Relaxed crystal structures

RbBaBi (P-62m), relaxed in r2SCAN+rVV10:
{"group": "P-62m", "cell": {"a": 9.227, "c": 5.628}, "sites": [["Rb", "3g", 0.5778, 0, 0.5], ["Ba", "3f", 0.2653, 0, 0], ["Bi", "2c", "1/3", "2/3", 0], ["Bi", "1b", 0, 0, 0.5]]}
